Relaxed structures: GaAs0.3125P0.625Sb0.0625/Al0.75Ga0.25P0.5625Sb0.4375 on In0.375Al0.625P(001)

Each layer is strained to the substrate's lattice, and an alloy is one quasirandom cell.

Bulk GaAs0.3125P0.625Sb0.0625, strained in its (001) plane (GaAs0.3125P0.625Sb0.0625), relaxed in r2SCAN+rVV10:
{"group": "Pm", "cell": {"a": 7.951, "b": 7.951, "c": 10.948, "beta": 90.0}, "sites": [["As", "1a", 0.0016, 0, 0.6855], ["As", "1a", 0.4977, 0, 0.1897], ["As", "1b", 0.0017, 0.5, 0.1897], ["As", "2c", 0.7465, 0.2539, 0.9334], ["Ga", "1a", 0.2565, 0, 0.814], ["Ga", "1a", 0.2603, 0, 0.3282], ["Ga", "1a", 0.7388, 0, 0.3259], ["Ga", "1a", 0.7435, 0, 0.808], ["Ga", "1b", 0.2527, 0.5, 0.8079], ["Ga", "1b", 0.2567, 0.5, 0.3171], ["Ga", "1b", 0.7428, 0.5, 0.3151], ["Ga", "1b", 0.7482, 0.5, 0.8017], ["Ga", "2c", 0.0006, 0.2563, 0.5597], ["Ga", "2c", 0.0065, 0.2612, 0.0521], ["Ga", "2c", 0.494, 0.2571, 0.0636], ["Ga", "2c", 0.4992, 0.2522, 0.5656], ["P", "1a", 0.4983, 0, 0.6854], ["P", "1b", 0.0019, 0.5, 0.6852], ["P", "1b", 0.4978, 0.5, 0.1898], ["P", "1b", 0.4986, 0.5, 0.6852], ["P", "2c", 0.2536, 0.2536, 0.4422], ["P", "2c", 0.2542, 0.2539, 0.9326], ["P", "2c", 0.7461, 0.2535, 0.4419], ["Sb", "1a", 0.0014, 0, 0.1893]]}

A superlattice of the two layers (18 Al, 7 As, 30 Ga, 30 P and 11 Sb atoms), relaxed in r2SCAN:
96
Lattice="7.9507 0 0 0 7.9507 0 0 0 34.0228" pbc="T T T"
Ga 0.087 0.007 0.435
Ga 0.079 3.973 0.604
Ga 3.87 7.809 0.559
Ga 3.897 4.074 0.731
As 5.99 3.994 2.036
As 1.948 7.931 2.025
Sb 5.985 7.933 2.009
P 1.957 3.997 2.072
Ga 1.983 2.035 3.416
Ga 5.962 2.067 3.519
Ga 1.949 5.918 3.463
Ga 5.996 5.884 3.567
P 0.023 2.012 4.803
P 3.948 2.014 4.793
P 3.949 5.939 4.81
P 0.024 5.937 4.874
Ga 0.048 0.02 6.134
Ga 3.926 0.011 6.11
Ga 0.016 3.953 6.19
Ga 3.958 3.966 6.167
P 1.993 0.02 7.503
As 5.957 0.02 7.505
P 1.992 3.957 7.501
P 5.958 3.955 7.503
Ga 1.989 5.948 8.786
Ga 5.962 5.913 8.848
Ga 1.992 2.009 8.862
Ga 5.961 2.038 8.923
P 0.028 2.017 10.23
P 3.949 2.018 10.23
As 0.027 5.939 10.237
As 3.95 5.937 10.238
Ga 0.088 0.053 11.559
Ga 3.891 0.056 11.551
Ga 0.048 3.927 11.667
Ga 3.93 3.923 11.664
P 1.993 3.954 13.032
As 1.996 0.022 13.066
Sb 5.959 0.019 13.079
As 5.961 3.946 13.076
Ga 2.003 5.886 14.41
Ga 1.99 2.068 14.466
Ga 5.965 2.071 14.629
Ga 5.955 5.868 14.567
P 0.055 5.916 15.802
P 0.053 2.035 15.877
P 3.926 2.037 15.879
P 3.929 5.917 15.854
Al 3.833 0.001 17.133
Al 0.129 7.921 17.089
Al 0.037 4.008 17.226
Ga 3.94 3.977 17.272
P 1.966 3.994 18.61
P 5.993 4.018 18.564
P 1.959 7.926 18.579
Sb 5.975 7.943 18.619
Ga 1.9 1.987 19.897
Al 6.129 2.181 20.028
Al 1.985 5.955 19.973
Al 5.962 5.806 20.119
P 0.075 2.051 21.434
P 0.047 5.918 21.375
P 3.927 5.892 21.384
Sb 3.961 2.024 21.467
Al 0.019 7.928 22.663
Al 0.148 4.027 22.831
Ga 3.975 7.758 22.809
Ga 3.817 4.138 22.969
P 1.942 4.112 24.386
Sb 5.981 4.058 24.4
Sb 6.007 7.831 24.386
Sb 1.961 7.893 24.402
Al 1.981 2.193 25.72
Al 5.947 1.964 25.896
Al 1.972 5.828 26.044
Al 5.972 5.945 26.215
Sb 0.05 2.025 27.461
Sb 3.903 2.015 27.467
P 0.052 5.901 27.465
P 3.92 5.902 27.486
Al 0.169 7.775 28.875
Al 3.785 7.792 28.913
Ga 3.973 4.084 29.044
Al 7.95 4.131 29.023
P 1.965 4.043 30.36
P 5.986 4.08 30.392
P 1.955 7.862 30.409
Sb 5.973 7.896 30.353
Ga 1.885 2.012 31.619
Al 6.13 2.151 31.743
Al 1.979 5.916 31.827
Al 5.958 5.848 31.973
P 0.069 2.04 33.159
Sb 3.954 2.021 33.17
P 0.043 5.91 33.221
P 3.92 5.887 33.235
